Relaxed structures: amorphous In40Al38Sn22 oxide

A learned potential made each cell by melting and quenching, and DFT then relaxed it at 0 K.

A cell of the glass, with its volume free (Al14In16O63Sn9), relaxed in r2SCAN+rVV10:
102
Lattice="10.8552 0 0 0 10.8552 0 0 0 10.8552" pbc="T T T"
O 1.522 9.596 0.065
Al 0.12 10.835 0.201
O 5.856 4.116 0.601
O 0.845 6.766 0.73
Al 1.618 5.123 0.789
Sn 9.637 6.188 0.847
O 7.826 10.084 0.813
In 4.555 5.807 0.908
Al 7.558 4.142 1.006
Al 1.9 8.217 1.149
In 10.442 2.735 1.234
O 3.639 7.937 1.327
O 1.179 1.219 1.403
In 7.054 1.013 1.488
O 8.293 2.684 1.625
In 3.35 1.572 1.685
O 10.127 10.369 1.73
O 10.683 4.722 1.99
O 7.98 5.55 1.958
O 2.771 4.905 2.077
O 6.585 8.263 2.093
O 9.594 7.678 2.265
O 5.26 0.977 2.482
Al 4.859 8.076 2.564
Sn 8.526 9.335 2.588
O 1.241 8.686 2.673
O 5.072 6.327 2.909
Sn 0.722 10.678 3.035
O 2.699 0.045 3.115
O 3.919 2.857 3.325
O 7.68 0.009 3.476
In 7.093 6.474 3.524
Al 2.974 4.251 3.685
Al 0.021 7.728 3.669
O 10.628 1.392 3.913
Al 5.229 1.926 4.053
O 1.274 6.513 4.148
O 4.452 8.81 4.096
O 6.958 2.55 4.226
In 10.757 4.876 4.19
O 10.345 9.392 4.302
O 1.517 3.588 4.405
O 9.624 6.572 4.552
O 7.513 8.265 4.604
Al 3.264 10.175 4.61
In 8.726 1.347 4.77
O 4.675 0.487 5.025
O 3.615 5.156 5.089
In 3.074 7.126 5.086
In 6.254 9.81 5.199
O 7.087 5.389 5.272
O 2.204 8.899 5.361
O 9.907 3.466 5.527
Al 6.765 3.722 5.54
O 2.095 0.395 5.738
In 0.876 2.123 5.733
O 5.127 3.117 5.83
O 7.43 0.402 6.127
In 8.371 6.983 6.215
In 0.415 9.677 6.23
O 10.283 0.684 6.627
O 4.859 9.471 6.793
O 7.741 3.073 6.909
Sn 3.915 4.317 6.929
In 3.821 0.688 7.008
O 9.592 8.473 7.052
Al 9.377 3.836 7.186
O 2.777 2.49 7.327
O 3.779 6.625 7.258
Al 7.148 1.485 7.444
O 8.875 5.436 7.635
O 6.76 7.21 7.64
O 5.526 1.407 8.096
O 10.641 2.928 8.09
O 2.24 4.662 8.07
O 1.164 9.108 8.102
Sn 5.052 8.068 8.209
O 5.394 4.426 8.389
Sn 9.972 0.967 8.663
O 8.051 1.138 8.829
Sn 2.347 6.533 8.82
O 0.4 6.544 8.912
Sn 10.266 8.23 8.882
In 7.246 5.635 8.982
O 3.67 10.816 9.02
Sn 1.684 2.856 9.147
O 1.193 0.806 9.163
O 3.294 8.257 9.293
O 6.052 9.442 9.345
Al 2.222 9.894 9.291
Al 5.373 0.166 9.404
O 9.996 9.997 9.698
In 5.106 2.993 9.849
O 5.835 6.777 10.191
O 8.868 7.435 10.243
O 3.222 2.538 10.529
O 8.54 4.749 10.495
O 2.955 5.581 10.47
O 10.011 1.434 10.626
O 5.73 1.214 10.723
O 0.822 3.86 10.676
In 7.024 8.411 10.829

A cell of the glass, with its volume free (Al15In15O63Sn9), relaxed in r2SCAN+rVV10:
102
Lattice="10.8013 0 0 0 10.8013 0 0 0 10.8013" pbc="T T T"
O 4.335 1.642 0.108
Al 9.534 8.977 0.198
Al 6.358 5.475 0.328
In 4.339 10.416 0.252
In 9.627 6.143 0.549
O 8.246 7.894 0.732
O 0.148 8.01 0.682
O 2.967 5.215 1.149
O 9.744 10.436 1.109
O 0.652 2.337 1.236
Al 6.548 8.606 1.248
O 5.7 6.97 1.289
O 2.413 10.361 1.318
Sn 4.915 3.014 1.528
Sn 1.289 4.246 1.805
Al 3.954 6.593 1.832
O 2.709 7.86 1.843
O 5.997 4.639 2.006
O 4.859 9.422 2.034
O 3.019 2.948 2.274
O 10.703 5.741 2.293
Sn 2.015 1.207 2.374
O 5.826 1.677 2.56
O 7.336 9.419 2.642
Al 8.896 10.238 2.661
O 8.649 1.112 2.947
In 0.775 7.519 2.852
Al 3.189 9.394 2.926
O 3.396 0.409 3.646
Al 7.168 1.81 3.623
O 0.742 3.639 3.64
In 6.385 5.95 3.604
O 4.31 6.277 3.56
O 0.61 0.833 3.695
O 1.585 9.105 3.826
O 9.802 9.209 3.811
O 7.98 3.29 4.042
In 9.93 2.307 4.064
In 5.743 9.912 4.077
O 8.349 6.163 4.33
O 1.792 6.305 4.426
O 4.042 8.712 4.391
O 6.833 0.679 4.921
Al 3.356 7.17 4.962
In 8.732 7.976 5.167
Sn 0.46 10.13 5.16
O 6.744 8.502 5.315
O 2.818 3.5 5.405
Sn 1.092 4.618 5.405
O 6.181 5.106 5.465
In 3.437 1.377 5.565
O 10.065 0.841 5.84
O 10.067 3.652 5.765
In 8.081 4.39 5.791
O 5.261 2.441 5.943
Sn 4.54 4.281 6.093
O 1.974 0.008 6.348
O 3.835 6.122 6.335
O 10.22 8.779 6.431
O 4.809 10.722 6.378
O 2.485 8.133 6.5
O 0.2 6.045 6.617
Al 6.474 1.194 6.659
O 8.008 2.338 7.026
Al 6.585 8.889 7.015
Sn 10.033 2.126 7.333
O 0.995 3.311 7.419
Al 1.384 7.153 7.422
Sn 3.415 9.708 7.385
O 7.202 10.474 7.42
O 7.972 7.868 7.605
O 5.05 8.435 7.738
O 8.026 4.958 7.812
O 3.263 1.613 7.997
O 4.756 4.392 8.073
Al 9.778 8.436 8.179
In 4.526 6.531 8.383
In 10.685 4.994 8.51
O 1.905 5.808 8.47
O 6.118 1.756 8.561
Al 1.796 2.317 8.632
O 0.755 8.291 8.626
Al 7.829 6.447 8.689
O 0.45 1.183 8.943
O 9.728 3.249 9.068
Sn 4.481 2.719 9.17
In 7.611 3.33 9.196
O 9.538 6.755 9.189
In 7.383 0.016 9.417
O 9.239 9.618 9.393
O 3.153 9.759 9.403
O 6.299 6.402 9.527
O 2.616 3.487 9.753
Al 2.394 5.272 10.128
O 3.411 6.819 10.16
O 8.119 1.635 10.424
O 5.556 3.898 10.521
In 1.944 8.396 10.462
O 6.23 9.63 10.602
In 10.122 1.431 10.725
O 0.656 5.02 10.69
O 8.038 4.953 10.778

A cell of the glass, with its volume free (Al14In16O61Sn8), relaxed in r2SCAN+rVV10:
99
Lattice="10.7187 0 0 0 10.7187 0 0 0 10.7187" pbc="T T T"
O 8.269 7.693 0.183
O 7.349 1.764 0.377
O 2.056 3.191 0.601
O 3.259 6.287 0.626
O 10.055 2.234 0.733
Al 10.548 9.601 0.792
O 0.691 5.296 0.95
O 5.752 7.707 0.998
O 3.217 0.917 1.141
O 6.387 4.263 1.057
O 0.706 8.132 1.229
O 8.999 10.299 1.295
In 8.359 3.373 1.384
In 7.263 6.258 1.485
Al 4.323 10.336 1.457
Al 4.231 7.281 1.691
In 5.55 2.365 1.803
O 9.083 5.182 1.938
O 0.939 10.46 1.868
O 3.43 8.857 1.965
In 2.739 4.767 2.063
In 1.485 1.679 2.284
Al 1.707 8.982 2.452
Al 0.005 5.173 2.712
O 5.214 0.432 2.758
O 4.02 3.287 2.862
O 4.344 6.123 2.976
O 7.554 2.292 3.057
O 0.991 3.573 3.06
In 8.809 0.239 3.301
O 1.464 6.08 3.451
O 7.373 6.658 3.53
O 7.105 9.508 3.549
O 10.449 1.395 3.788
O 9.653 8.97 3.848
Al 8.091 8.16 4.041
O 1.715 9.149 4.171
O 2.618 1.325 4.284
Al 3.914 2.52 4.429
O 9.998 4.888 4.351
Sn 5.901 10.596 4.696
Al 7.265 2.588 4.823
In 4.993 5.562 4.801
Sn 10.678 3.005 4.943
O 5.499 1.877 5.003
Al 2.53 10.448 5.016
O 6.658 4.279 5.054
O 7.746 0.816 5.238
Al 1.659 5.849 5.213
In 8.325 5.495 5.334
O 4.16 9.982 5.457
O 3.958 3.847 5.565
In 0.099 8.787 5.569
O 8.302 7.61 5.725
O 8.764 3.102 5.825
O 3.225 6.392 5.899
O 1.303 4.237 5.963
O 0.547 6.856 6.21
O 6.517 9.528 6.423
O 5.756 6.611 6.498
O 0.55 1.939 6.639
O 1.816 10.073 6.589
Al 6.92 7.872 6.795
O 9.973 9.941 7.077
In 8.059 10.697 7.218
In 4.882 3.091 7.264
O 8.863 5.458 7.447
Al 1.472 3.223 7.515
In 3.924 10.039 7.644
O 5.273 0.939 7.705
Sn 4.083 6.581 7.757
In 8.593 3.464 7.945
Al 0.691 6.279 7.869
Sn 0.677 0.341 8.049
O 3.036 2.592 7.962
O 8.986 1.494 8.435
O 7.578 7.905 8.393
O 0.892 4.616 8.529
O 2.245 6.982 8.504
O 4.837 8.321 8.548
O 6.594 3.234 8.559
O 4.537 4.877 8.641
O 2.48 10.669 9.022
O 0.833 2.155 9.113
O 10.494 7.015 9.179
Sn 8.599 6.369 9.304
O 7.512 10.325 9.341
In 6.022 1.174 9.586
Al 5.793 4.321 9.893
O 9.143 4.314 9.911
O 6.75 5.825 9.861
O 10.524 10.286 9.864
In 2.917 1.818 9.967
Sn 6.517 8.588 10.044
Sn 8.96 0.782 10.367
O 4.836 2.738 10.442
Sn 0.336 3.724 10.377
In 1.476 6.886 10.504
O 5.276 10.164 10.688

A cell of the glass, with its volume free (Al15In15O63Sn9), relaxed in r2SCAN+rVV10:
102
Lattice="10.7826 0 0 0 10.7826 0 0 0 10.7826" pbc="T T T"
O 0.016 1.003 0.024
In 4.521 6.845 0.018
In 3.127 9.94 0.041
Al 1.342 2.174 0.117
O 5.226 8.832 0.078
O 5.088 3.181 0.176
O 7.475 0.672 0.284
O 2.733 7.862 0.426
In 9.257 7.692 0.537
Sn 10.029 4.522 0.828
O 8.558 5.865 1.228
In 9.187 1.483 1.256
In 6.164 1.878 1.338
O 7.577 8.746 1.319
Sn 3.787 4.141 1.418
O 4.651 0.225 1.46
O 2.319 2.751 1.465
O 0.058 8.484 1.537
O 5.238 5.83 1.717
Sn 1.432 6.967 1.662
O 1.91 10.615 1.821
O 10.306 2.989 2.157
O 7.31 3.486 2.363
O 0.303 5.482 2.385
In 5.795 9.407 2.363
O 2.872 5.609 2.546
Sn 3.175 1.2 2.604
O 9.7 10.704 2.602
O 4.603 2.699 2.705
In 7.162 5.518 2.697
Al 0.538 9.811 2.685
O 7.058 1.039 3.165
O 4.518 8.02 3.206
O 1.622 8.215 3.324
Al 4.307 6.226 3.386
Al 8.32 10.736 3.709
O 2.107 2.231 3.946
In 0.594 3.797 3.854
O 7.253 9.33 3.889
In 6.294 2.918 4.093
O 5.45 5.044 4.086
O 3.838 10.622 4.058
O 0.871 10.554 4.468
O 7.429 6.593 4.564
O 9.813 8.3 4.631
Sn 3.087 8.642 4.604
O 9.711 4.944 4.681
Al 8.063 8.171 4.894
In 0.269 6.665 5.142
Al 1.445 1.274 5.215
O 1.657 5.146 5.176
O 3.702 6.706 5.16
O 9.096 0.06 5.285
Al 4.416 0.489 5.612
O 5.014 2.164 5.555
Al 10.563 9.651 5.566
O 0.27 2.457 5.723
O 7.185 3.544 5.9
In 5.694 6.277 5.886
O 1.329 8.456 5.909
O 3.857 9.307 6.314
O 2.789 0.929 6.359
Sn 8.714 4.819 6.369
O 5.877 10.665 6.359
Al 2.825 5.28 6.548
O 7.839 8.611 6.574
O 4.56 4.725 6.787
Al 5.587 3.213 6.875
O 10.034 6.354 7.049
In 7.882 10.768 6.967
O 7.299 5.869 7.266
O 10.291 9.706 7.338
Al 0.422 3.01 7.368
O 1.807 4.074 7.612
Al 5.268 9.459 7.577
In 2.344 8.626 7.749
O 9.581 3.66 7.815
O 2.46 6.564 7.845
O 5.391 7.682 7.753
In 9.177 7.954 8.02
O 0.95 1.536 8.236
Sn 3.02 1.257 8.33
O 4.422 2.656 8.267
O 8.905 1.126 8.444
O 6.775 3.221 8.444
Al 6.527 6.642 8.603
O 6.646 10.079 8.576
O 3.915 10.191 8.642
Al 8.435 2.78 8.928
Sn 10.571 0.005 9.079
In 1.528 5.347 9.299
O 1.443 9.623 9.321
Al 5.35 3.779 9.379
O 5.62 5.524 9.547
O 7.738 7.467 9.55
O 9.286 9.354 9.815
O 2.726 1.251 10.261
O 0.661 3.692 10.313
Sn 7.169 9.558 10.338
O 8.75 3.201 10.608
O 3.176 5.162 10.568
O 0.115 6.297 10.605
